Relaxed structures from a DFT study of interstitial H near the interface of Si3N4 on Si(001)

They can include metastable forms and reference structures, such as a clean host or a free molecule. Learned potentials proposed many of the starting structures, and made any amorphous part.

A periodic cell (H19N72Si163, net moment 1 μB), relaxed in r2SCAN:
254
Lattice="11.5491 0 0 0 11.5491 0 0.5542 0.4135 28.1478" pbc="T T T"
N 6.863 3.529 0.027
N 11.405 5.028 0.085
Si 6.572 8.949 0.053
N 6.569 10.637 0.127
H 0.116 5.989 0.272
N 4.042 3.935 0.462
N 4.166 0.221 0.574
Si 9.722 0.459 0.795
Si 9.931 4.558 0.984
Si 9.727 8.464 0.975
Si 2.485 3.464 1.146
Si 5.644 3.8 1.214
Si 2.557 11.521 1.242
Si 2.818 7.732 1.322
Si 5.654 11.417 1.415
Si 5.212 7.837 1.547
Si 9.973 2.372 2.216
Si 2.13 5.671 2.338
Si 9.775 6.393 2.374
Si 5.887 5.811 2.505
Si 9.635 10.21 2.478
Si 5.995 1.923 2.577
Si 2.168 9.642 2.576
Si 2.272 1.811 2.703
Si 5.72 9.682 2.93
Si 8.038 2.175 3.719
Si 0.191 6.065 3.695
Si 0.207 2.161 3.783
Si 7.874 6.059 3.764
Si 0.103 9.896 3.762
Si 3.968 5.781 3.884
Si 7.828 9.86 3.948
Si 4.149 1.941 4.055
Si 3.843 9.744 4.22
Si 0.185 4.122 5.104
Si 7.93 4.092 5.111
Si 0.171 7.936 5.131
Si 0.168 0.239 5.184
Si 7.892 0.286 5.215
Si 7.853 7.895 5.231
Si 4.047 3.939 5.299
Si 3.95 7.709 5.315
Si 4.005 0.134 5.491
Si 9.829 4.08 6.508
Si 9.811 7.871 6.534
Si 9.809 0.206 6.582
Si 2.062 4.047 6.559
Si 6.021 4.048 6.555
Si 2.02 7.859 6.607
Si 5.932 7.851 6.592
Si 2.011 0.217 6.682
Si 6.014 0.201 6.677
Si 9.81 2.175 7.904
Si 9.813 5.97 7.928
Si 9.805 9.791 7.909
Si 2.035 2.169 7.979
Si 5.977 2.163 7.972
Si 2.052 5.948 7.956
Si 5.968 5.948 7.955
Si 2.062 9.782 7.964
Si 5.974 9.77 7.962
Si 4.006 2.173 9.283
Si 7.91 2.177 9.307
Si 11.681 2.178 9.34
Si 4.007 5.977 9.28
Si 7.889 5.974 9.305
Si 11.707 5.959 9.332
Si 4.017 9.787 9.288
Si 7.902 9.758 9.304
Si 11.695 9.766 9.319
Si 4.013 0.198 10.572
Si 7.907 0.196 10.568
Si 11.694 0.191 10.595
Si 3.996 4.088 10.67
Si 7.878 4.094 10.709
Si 11.713 4.088 10.738
Si 4.012 7.869 10.691
Si 7.881 7.856 10.717
Si 11.713 7.857 10.726
Si 2.08 0.208 11.912
Si 5.967 0.221 11.871
Si 5.909 4.127 12.033
Si 9.794 11.69 11.961
Si 2.111 4.122 12.088
Si 9.793 4.089 12.089
Si 9.792 7.793 12.102
Si 2.1 7.869 12.095
Si 5.931 7.867 12.072
Si 5.918 2.122 13.237
Si 2.11 2.106 13.286
Si 9.802 2.078 13.271
Si 9.791 9.77 13.341
Si 2.075 9.89 13.323
Si 5.967 9.903 13.27
Si 5.859 5.979 13.528
Si 9.796 5.923 13.603
Si 2.151 5.995 13.572
Si 7.843 2.027 14.53
Si 11.729 2.03 14.593
Si 4.032 2.133 14.637
Si 4.041 10.148 14.579
Si 7.859 9.75 14.665
Si 11.703 9.787 14.702
Si 7.78 5.849 14.906
Si 11.779 5.925 14.977
Si 4.021 6.075 15.059
H 4.026 3.481 15.325
Si 4.108 8.316 15.92
Si 7.853 11.722 15.923
Si 11.633 11.726 16.014
Si 7.807 3.743 16.089
Si 11.752 3.788 16.112
Si 7.761 7.87 16.13
Si 4.011 0.385 16.176
Si 11.83 7.979 16.232
H 9.599 9.79 17.15
Si 9.682 0.683 17.294
Si 9.784 3.16 17.279
Si 9.729 8.298 17.3
Si 5.89 8.539 17.429
Si 2.35 8.682 17.373
Si 6.051 11.701 17.407
Si 1.962 11.786 17.415
Si 3.979 4.243 17.463
Si 6.153 3.179 17.728
Si 1.796 3.259 17.816
N 6.069 10.124 18.181
N 2.103 10.239 18.26
N 6.359 1.503 18.508
N 1.548 1.592 18.527
N 2.76 7.41 18.523
N 5.635 7.361 18.697
H 6.394 6.694 18.812
N 9.799 3.982 18.891
H 11.572 7.168 18.891
H 6.809 10.078 18.893
N 6.691 4.322 18.993
N 1.286 4.515 18.976
N 4.011 5.026 19.328
Si 4.169 6.835 19.369
Si 9.91 11.143 19.416
Si 1.345 7.32 19.522
N 11.121 9.88 19.451
Si 9.814 8.695 19.611
Si 8.248 4.048 19.715
Si 11.302 4.224 19.789
Si 1.237 10.137 19.79
Si 0.737 1.329 20.093
N 8.732 10.05 20.121
Si 5.406 4.25 20.202
N 10.629 0.829 20.304
Si 6.458 1.644 20.251
Si 2.417 4.87 20.279
H 10.007 1.607 20.499
N 1.638 8.715 20.532
N 7.844 2.602 20.663
N 5.128 2.666 20.711
N 0.486 2.898 20.683
N 1.736 6.325 20.812
N 1.577 11.507 20.834
H 4.027 10.264 20.863
N 9.302 7.742 20.994
H 6.149 8.669 21.016
N 8.401 5.035 21.128
N 4.141 7.113 21.14
N 10.956 5.052 21.297
N 6.013 0.53 21.531
Si 2.575 7.714 21.518
N 5.77 5.097 21.645
H 6.52 5.775 21.577
Si 8.358 9.196 21.608
Si 9.606 6.141 21.707
N 3.104 4.356 21.788
N 6.629 9.185 21.753
N 3.999 10.374 21.879
Si 8.313 3.575 22.035
Si 11.255 3.475 22.073
Si 4.9 1.761 22.169
Si 4.284 5.686 22.212
Si 2.659 11.448 22.233
Si 5.711 10.541 22.308
N 3.183 1.552 22.363
N 9.796 2.769 22.422
H 11.6 8.759 22.491
Si 2.519 3.082 22.833
H 11.035 11.564 22.804
N 11.32 7.96 23.049
N 2.432 8.064 23.107
N 0.839 3.028 23.229
N 8.978 9.526 23.237
N 9.308 6.406 23.439
N 7.995 3.794 23.741
N 5.455 2.013 23.821
Si 9.834 8.074 23.842
N 2.116 10.82 23.812
N 10.909 11.511 23.815
N 8.234 0.928 23.867
Si 9.112 2.398 23.938
N 4.232 5.936 23.909
Si 1.12 7.416 23.928
N 6.065 10.8 24.013
N 1.375 5.771 24.074
H 4.454 7.905 24.248
Si 9.245 11.067 24.184
Si 2.685 9.23 24.321
Si 6.6 0.86 24.45
N 3.109 3.52 24.359
H 0.612 5.258 24.509
Si 8.406 5.317 24.5
Si 2.838 5.189 24.743
N 4.317 8.807 24.695
Si 0.818 11.527 24.777
Si 11.994 2.728 24.852
N 7.056 6.293 24.892
Si 5.508 5.633 25.02
N 10.29 2.492 25.1
Si 4.484 2.784 25.07
N 1.42 8.414 25.324
Si 5.571 9.752 25.301
N 1.313 1.474 25.534
N 10.113 8.388 25.562
N 5.249 4.132 25.789
N 11.96 4.079 25.898
N 8.826 10.826 25.861
N 9.132 4.879 26.027
N 11.912 10.699 26.149
N 6.588 0.995 26.19
N 3.938 1.724 26.315
Si 10.324 3.717 26.267
N 6.993 8.832 26.286
Si 11.681 9.023 26.268
Si 8.833 9.215 26.362
N 2.823 5.33 26.479
Si 6.777 7.07 26.451
N 4.755 10.568 26.526
N 5.199 6.514 26.565
Si 2.32 1.71 26.944
Si 5.047 0.624 27.004
H 4.047 10.029 27.008
Si 8.015 11.932 27.035
Si 4.45 5.057 27.07
Si 1.425 4.571 27.159
H 10.297 3.258 27.653
Si 8.592 5.079 27.693
N 7.798 6.578 27.694
Si 12.011 11.07 27.827
N 9.047 1.332 27.893
N 2.066 3.178 27.935
H 2.995 8.332 28.038
N 11.616 9.239 28.032
N 2.05 11.879 27.997
H 7.756 2.974 28.122
H 8.387 7.309 28.085
N 8.852 8.994 28.07

A periodic cell (H19N72Si163, charge -1), relaxed in r2SCAN:
254
Lattice="11.5491 0 0 0 11.5491 0 0.5542 0.4135 28.1478" pbc="T T T"
N 6.858 3.532 0.024
N 11.402 5.029 0.079
Si 6.573 8.949 0.058
N 6.568 10.637 0.127
H 0.125 5.983 0.284
N 4.04 3.936 0.46
N 4.164 0.219 0.572
Si 9.72 0.46 0.798
Si 9.93 4.56 0.986
Si 9.727 8.465 0.977
Si 2.482 3.467 1.146
Si 5.641 3.802 1.215
Si 2.555 11.522 1.243
Si 2.817 7.735 1.321
Si 5.653 11.418 1.417
Si 5.21 7.836 1.546
Si 9.972 2.375 2.218
Si 2.129 5.675 2.34
Si 9.774 6.397 2.375
Si 5.886 5.812 2.507
Si 9.635 10.213 2.477
Si 5.991 1.927 2.576
Si 2.165 9.643 2.576
Si 2.27 1.814 2.701
Si 5.718 9.681 2.929
Si 8.033 2.182 3.714
Si 0.189 6.07 3.696
Si 0.207 2.164 3.783
Si 7.873 6.063 3.764
Si 0.102 9.898 3.762
Si 3.966 5.785 3.885
Si 7.826 9.863 3.944
Si 4.144 1.947 4.053
Si 3.84 9.745 4.218
Si 0.186 4.126 5.104
Si 7.93 4.096 5.112
Si 0.17 7.941 5.136
Si 0.167 0.242 5.183
Si 7.887 0.293 5.207
Si 7.85 7.901 5.232
Si 4.044 3.944 5.302
Si 3.946 7.713 5.319
Si 4.002 0.138 5.486
Si 9.832 4.085 6.508
Si 9.806 7.878 6.537
Si 9.802 0.215 6.573
Si 2.06 4.05 6.564
Si 6.019 4.053 6.557
Si 2.017 7.86 6.614
Si 5.929 7.855 6.594
Si 2.009 0.217 6.682
Si 6.01 0.206 6.673
Si 9.809 2.179 7.902
Si 9.81 5.976 7.927
Si 9.795 9.809 7.896
Si 2.035 2.17 7.979
Si 5.974 2.167 7.97
Si 2.051 5.95 7.964
Si 5.964 5.952 7.956
Si 2.059 9.785 7.968
Si 5.968 9.777 7.96
Si 4.005 2.175 9.285
Si 7.909 2.183 9.305
Si 11.68 2.18 9.34
Si 4.007 5.978 9.287
Si 7.889 5.979 9.302
Si 11.702 5.967 9.333
Si 4.014 9.786 9.293
Si 7.899 9.768 9.296
Si 11.68 9.778 9.306
Si 4.012 0.2 10.578
Si 7.906 0.202 10.569
Si 11.694 0.193 10.598
Si 3.997 4.086 10.677
Si 7.875 4.098 10.711
Si 11.71 4.092 10.737
Si 4.01 7.871 10.7
Si 7.878 7.864 10.71
Si 11.702 7.877 10.714
Si 2.079 0.212 11.918
Si 5.967 0.224 11.874
Si 5.91 4.129 12.039
Si 9.791 11.693 11.963
Si 2.105 4.129 12.083
Si 9.791 4.09 12.089
Si 9.788 7.794 12.098
Si 2.081 7.883 12.081
Si 5.937 7.866 12.079
Si 5.916 2.125 13.241
Si 2.108 2.115 13.287
Si 9.8 2.08 13.275
Si 9.791 9.77 13.341
Si 2.08 9.894 13.329
Si 5.967 9.904 13.272
Si 2.138 6.018 13.541
Si 5.854 5.987 13.527
Si 9.794 5.925 13.601
Si 7.842 2.024 14.538
Si 11.73 2.031 14.598
Si 4.027 2.148 14.641
Si 4.047 10.16 14.592
Si 7.86 9.749 14.666
Si 11.705 9.787 14.703
Si 7.776 5.845 14.907
Si 11.781 5.925 14.971
Si 3.993 6.081 15.026
H 4.033 3.504 15.315
Si 4.111 8.313 15.907
Si 7.853 11.716 15.93
Si 11.634 11.723 16.016
Si 7.804 3.74 16.098
Si 11.762 3.788 16.119
Si 7.765 7.867 16.129
Si 4.01 0.403 16.187
Si 11.837 7.975 16.231
H 9.604 9.789 17.167
Si 9.684 0.684 17.296
Si 9.788 3.158 17.278
Si 9.733 8.295 17.296
Si 5.889 8.529 17.424
Si 2.358 8.68 17.369
Si 6.051 11.691 17.413
Si 1.963 11.781 17.416
Si 3.992 4.236 17.458
Si 6.144 3.163 17.733
Si 1.815 3.247 17.819
N 6.062 10.111 18.185
N 2.108 10.233 18.267
N 6.376 1.484 18.521
N 1.541 1.58 18.534
N 2.768 7.407 18.525
N 5.645 7.354 18.701
H 6.392 6.67 18.789
N 9.802 3.976 18.896
H 11.577 7.163 18.897
H 6.807 10.063 18.89
N 6.694 4.311 18.999
N 1.293 4.505 18.981
N 4.017 5.023 19.343
Si 4.177 6.829 19.369
Si 9.911 11.137 19.414
Si 1.353 7.316 19.521
N 11.123 9.874 19.457
Si 9.817 8.688 19.609
Si 8.251 4.041 19.717
Si 11.307 4.218 19.788
Si 1.24 10.131 19.79
Si 0.731 1.321 20.094
N 8.732 10.043 20.12
Si 5.409 4.241 20.202
N 10.625 0.817 20.319
Si 6.466 1.635 20.256
Si 2.425 4.865 20.278
H 10.003 1.597 20.507
N 1.642 8.71 20.536
N 7.848 2.596 20.672
N 5.134 2.658 20.717
N 0.482 2.89 20.685
N 1.742 6.32 20.812
N 1.575 11.5 20.839
H 4.027 10.253 20.867
N 9.306 7.737 20.997
H 6.151 8.663 21.02
N 8.403 5.031 21.131
N 4.148 7.11 21.145
N 10.959 5.049 21.299
N 6.017 0.524 21.539
Si 2.58 7.708 21.517
H 6.522 5.766 21.579
Si 8.361 9.192 21.605
N 5.774 5.087 21.651
Si 9.609 6.136 21.706
N 3.104 4.35 21.793
N 6.631 9.18 21.756
N 4.001 10.369 21.882
Si 8.313 3.573 22.038
Si 11.256 3.472 22.073
Si 4.902 1.756 22.171
Si 4.287 5.68 22.21
Si 2.66 11.444 22.233
Si 5.713 10.536 22.311
N 3.185 1.546 22.368
N 9.797 2.771 22.43
H 11.602 8.753 22.486
Si 2.519 3.077 22.834
H 11.035 11.563 22.803
N 11.322 7.96 23.051
N 2.433 8.061 23.108
N 0.84 3.024 23.231
N 8.979 9.524 23.237
N 9.31 6.403 23.441
N 7.994 3.792 23.746
N 5.456 2.01 23.824
Si 9.834 8.072 23.841
N 2.117 10.817 23.814
N 10.909 11.51 23.815
N 8.235 0.926 23.868
Si 9.112 2.397 23.942
N 4.234 5.933 23.909
Si 1.121 7.414 23.928
N 6.066 10.796 24.015
N 1.375 5.77 24.074
H 4.454 7.902 24.248
Si 9.246 11.064 24.184
Si 2.686 9.227 24.321
N 3.109 3.516 24.361
Si 6.601 0.857 24.451
H 0.613 5.255 24.508
Si 8.407 5.314 24.501
Si 2.839 5.186 24.741
N 4.318 8.803 24.696
Si 0.819 11.524 24.776
Si 11.993 2.726 24.852
N 7.056 6.29 24.892
Si 5.509 5.63 25.019
N 10.289 2.488 25.104
Si 4.484 2.781 25.071
N 1.42 8.412 25.325
Si 5.572 9.748 25.303
N 1.314 1.472 25.533
N 10.114 8.387 25.562
N 5.249 4.13 25.79
N 11.96 4.078 25.896
N 8.826 10.825 25.861
N 9.133 4.876 26.029
N 11.912 10.698 26.148
N 6.587 0.993 26.191
N 3.938 1.72 26.314
Si 10.324 3.714 26.27
N 6.993 8.83 26.283
Si 11.682 9.022 26.269
Si 6.777 7.069 26.45
Si 8.832 9.214 26.362
N 2.822 5.33 26.476
N 4.754 10.566 26.526
N 5.199 6.513 26.563
Si 2.32 1.71 26.944
Si 5.047 0.621 27.005
H 4.051 10.025 27.012
Si 8.016 11.931 27.036
Si 4.449 5.057 27.069
Si 1.425 4.572 27.157
H 10.302 3.259 27.656
Si 8.592 5.079 27.695
N 7.801 6.579 27.691
Si 12.009 11.071 27.828
N 9.048 1.333 27.89
N 2.067 3.178 27.93
H 2.993 8.337 28.037
N 11.615 9.239 28.031
N 2.05 11.879 27.995
H 7.75 2.977 28.12
H 8.385 7.31 28.086
N 8.852 8.995 28.069

A periodic cell (H19N72Si163, charge +1), relaxed in r2SCAN:
254
Lattice="11.5491 0 0 0 11.5491 0 0.5542 0.4135 28.1478" pbc="T T T"
N 6.859 3.531 0.023
Si 6.561 8.952 0.039
N 11.399 5.031 0.082
N 6.559 10.64 0.12
H 0.103 5.997 0.256
N 4.035 3.937 0.458
N 4.156 0.225 0.57
Si 9.714 0.461 0.788
Si 9.923 4.562 0.973
Si 9.716 8.469 0.966
Si 2.477 3.463 1.138
Si 5.637 3.802 1.206
Si 2.548 11.521 1.233
Si 2.809 7.729 1.315
Si 5.646 11.418 1.407
Si 5.205 7.838 1.537
Si 9.965 2.375 2.206
Si 2.121 5.669 2.331
Si 9.766 6.396 2.368
Si 5.88 5.814 2.497
Si 9.626 10.212 2.473
Si 5.989 1.923 2.568
Si 2.159 9.64 2.567
Si 2.264 1.81 2.697
Si 5.711 9.681 2.923
Si 8.033 2.173 3.71
Si 0.181 6.066 3.688
Si 0.197 2.159 3.775
Si 7.867 6.06 3.758
Si 0.094 9.893 3.754
Si 3.96 5.781 3.874
Si 7.82 9.857 3.941
Si 4.142 1.94 4.044
Si 3.834 9.742 4.211
Si 0.177 4.121 5.094
Si 7.923 4.091 5.1
Si 0.162 7.937 5.126
Si 0.159 0.236 5.176
Si 7.886 0.283 5.207
Si 7.847 7.896 5.227
Si 4.04 3.938 5.287
Si 3.943 7.708 5.306
Si 3.998 0.132 5.48
Si 2.056 4.045 6.546
Si 6.014 4.045 6.543
Si 9.821 4.076 6.498
Si 9.804 7.873 6.535
Si 9.802 0.198 6.577
Si 2.014 7.86 6.597
Si 5.925 7.851 6.583
Si 2.004 0.217 6.671
Si 6.007 0.201 6.667
Si 9.804 2.169 7.893
Si 2.045 5.946 7.941
Si 5.962 5.945 7.941
Si 9.806 5.965 7.919
Si 9.798 9.789 7.921
Si 2.03 2.168 7.967
Si 5.97 2.162 7.961
Si 2.058 9.783 7.954
Si 5.966 9.771 7.954
Si 4 2.17 9.271
Si 7.904 2.169 9.293
Si 11.676 2.17 9.326
Si 11.704 5.948 9.32
Si 4.001 5.974 9.263
Si 7.88 5.965 9.293
Si 4.011 9.799 9.28
Si 7.882 9.765 9.312
Si 11.703 9.77 9.323
Si 4.008 0.205 10.576
Si 7.889 0.205 10.578
Si 11.7 0.197 10.6
Si 3.99 4.087 10.654
Si 7.878 4.082 10.694
Si 11.702 4.076 10.723
Si 7.88 7.847 10.706
Si 11.703 7.845 10.713
Si 4.006 7.869 10.667
Si 2.088 0.234 11.927
Si 5.947 0.252 11.894
Si 9.79 11.684 11.947
Si 5.906 4.099 12.01
Si 2.104 4.094 12.068
Si 9.789 4.078 12.079
Si 9.788 7.793 12.095
Si 2.1 7.89 12.072
Si 5.92 7.889 12.05
Si 2.117 2.122 13.336
Si 5.896 2.148 13.296
Si 9.798 2.065 13.253
Si 9.786 9.77 13.331
Si 2.051 9.896 13.313
Si 5.977 9.912 13.263
Si 2.07 5.979 13.528
Si 5.938 5.96 13.482
Si 9.796 5.92 13.582
Si 7.854 2.018 14.525
Si 4.032 10.13 14.532
Si 11.711 2.026 14.589
Si 4.019 2.194 14.744
Si 7.861 9.746 14.662
Si 11.69 9.786 14.697
Si 4.021 6.269 14.849
Si 7.809 5.852 14.92
Si 11.75 5.934 14.992
Si 7.854 11.715 15.919
Si 4.119 8.372 15.976
Si 11.623 11.723 16.01
Si 7.865 3.736 16.071
Si 11.718 3.788 16.095
H 4.022 5.106 16.111
Si 7.776 7.875 16.131
Si 4.007 0.323 16.179
Si 11.825 7.99 16.233
Si 3.988 3.473 16.726
H 9.601 9.791 17.13
Si 9.68 0.675 17.298
Si 9.794 3.153 17.29
Si 9.734 8.304 17.31
Si 2.329 8.677 17.397
Si 6.057 11.674 17.409
Si 1.95 11.767 17.413
Si 5.928 8.523 17.463
Si 6.237 3.137 17.684
Si 1.744 3.234 17.775
N 6.09 10.11 18.199
N 2.083 10.233 18.263
N 6.354 1.498 18.486
N 1.553 1.591 18.507
N 2.76 7.409 18.516
H 6.362 6.615 18.745
N 5.64 7.33 18.687
N 9.803 3.989 18.877
N 6.66 4.302 18.945
N 1.331 4.488 18.944
H 11.583 7.156 18.885
H 6.808 10.076 18.936
N 4.018 5.065 19.407
Si 4.17 6.804 19.384
Si 9.903 11.143 19.426
Si 1.352 7.31 19.529
N 11.112 9.881 19.451
Si 9.803 8.702 19.62
Si 8.234 4.054 19.691
Si 11.324 4.231 19.774
Si 1.225 10.131 19.806
Si 0.738 1.334 20.094
N 8.72 10.058 20.119
Si 6.444 1.655 20.249
Si 5.366 4.268 20.181
N 10.628 0.841 20.286
Si 2.476 4.866 20.258
H 10.01 1.616 20.507
N 1.633 8.707 20.534
N 7.834 2.611 20.637
N 5.11 2.669 20.685
N 0.486 2.904 20.668
N 1.753 6.309 20.801
N 1.572 11.51 20.827
H 4.011 10.25 20.869
N 9.288 7.747 20.985
N 8.396 5.042 21.096
H 6.105 8.614 21.085
N 4.159 7.152 21.158
N 10.956 5.061 21.273
N 6.002 0.537 21.519
Si 2.583 7.708 21.522
N 5.781 5.08 21.648
H 6.528 5.761 21.584
Si 8.339 9.198 21.61
Si 9.601 6.145 21.691
N 3.101 4.352 21.801
N 6.615 9.193 21.752
N 3.989 10.382 21.882
Si 8.299 3.587 22.015
Si 11.249 3.484 22.06
Si 4.885 1.774 22.157
Si 4.293 5.688 22.205
Si 2.654 11.455 22.239
Si 5.699 10.55 22.306
N 3.17 1.559 22.357
N 9.785 2.779 22.397
H 11.595 8.773 22.505
Si 2.509 3.091 22.836
H 11.029 11.559 22.8
N 11.308 7.96 23.04
N 2.416 8.067 23.106
N 0.826 3.029 23.22
N 8.969 9.53 23.229
N 9.296 6.408 23.422
N 7.987 3.802 23.721
N 5.443 2.023 23.809
Si 9.823 8.076 23.834
N 2.103 10.824 23.81
N 10.897 11.513 23.81
N 8.224 0.935 23.853
Si 9.103 2.405 23.917
N 4.226 5.938 23.905
Si 1.107 7.417 23.925
N 6.053 10.811 24.008
N 1.362 5.773 24.073
H 4.442 7.908 24.245
Si 9.233 11.073 24.177
Si 2.673 9.231 24.318
Si 6.59 0.871 24.442
N 3.09 3.521 24.368
H 0.603 5.261 24.514
Si 8.394 5.322 24.487
Si 2.829 5.194 24.737
N 4.306 8.812 24.689
Si 11.984 2.733 24.843
Si 0.805 11.53 24.774
N 7.047 6.299 24.884
Si 5.5 5.635 25.015
N 10.278 2.5 25.082
Si 4.473 2.789 25.066
N 1.406 8.418 25.32
Si 5.559 9.758 25.294
N 1.299 1.477 25.53
N 10.101 8.39 25.554
N 5.242 4.134 25.786
N 11.949 4.081 25.894
N 8.814 10.832 25.853
N 9.12 4.883 26.015
N 11.897 10.703 26.145
N 6.578 1.003 26.184
N 3.928 1.726 26.31
Si 10.31 3.719 26.255
N 6.984 8.836 26.281
Si 11.669 9.026 26.262
Si 6.769 7.073 26.443
Si 8.823 9.22 26.353
N 2.814 5.335 26.475
N 4.747 10.572 26.524
N 5.192 6.516 26.562
Si 2.31 1.714 26.937
Si 5.038 0.628 26.997
H 4.034 10.034 26.999
Si 8.005 11.937 27.027
Si 4.441 5.06 27.064
Si 1.416 4.575 27.152
H 10.274 3.26 27.64
Si 8.584 5.084 27.682
N 7.789 6.582 27.69
Si 12.002 11.071 27.822
N 9.037 1.333 27.89
N 2.057 3.181 27.931
H 2.983 8.329 28.033
N 11.607 9.241 28.029
N 2.039 11.882 27.992
H 7.751 2.976 28.115
H 8.382 7.312 28.075
N 8.843 9 28.062
